Relaxed crystal structures

Ag2WSe4 (I-4), relaxed in r2SCAN+rVV10:
{"group": "I-4", "cell": {"a": 5.775, "c": 10.744}, "sites": [["W", "2a", 0, 0, 0], ["Ag", "2b", 0, 0, 0.5], ["Ag", "2c", 0, 0.5, 0.25], ["Se", "8g", 0.2582, 0.1949, 0.1301]]}

Tl2MoSe4 (Pnma), relaxed in r2SCAN+rVV10:
{"group": "Pnma", "cell": {"a": 9.657, "b": 7.065, "c": 12.299}, "sites": [["Tl", "4c", 0.6486, 0.25, 0.3811], ["Tl", "4c", 0.9469, 0.25, 0.6366], ["Mo", "4c", 0.2555, 0.25, 0.4398], ["Se", "4c", 0.022, 0.25, 0.3871], ["Se", "4c", 0.2653, 0.25, 0.6279], ["Se", "8d", 0.3707, 0.9881, 0.376]]}

Cu2MoSe4 (P-42m), relaxed in r2SCAN+rVV10:
{"group": "P-42m", "cell": {"a": 5.497, "c": 5.48}, "sites": [["Mo", "1a", 0, 0, 0], ["Cu", "2e", 0.5, 0, 0], ["Se", "4n", 0.2441, 0.2441, 0.2566]]}

Cu2MoSe4 (P-42c), relaxed in r2SCAN+rVV10:
{"group": "P-42c", "cell": {"a": 5.493, "c": 10.992}, "sites": [["Mo", "2a", 0, 0, 0.25], ["Cu", "2b", 0.5, 0, 0.25], ["Cu", "2e", 0, 0, 0], ["Se", "8n", 0.2441, 0.2561, 0.3721]]}
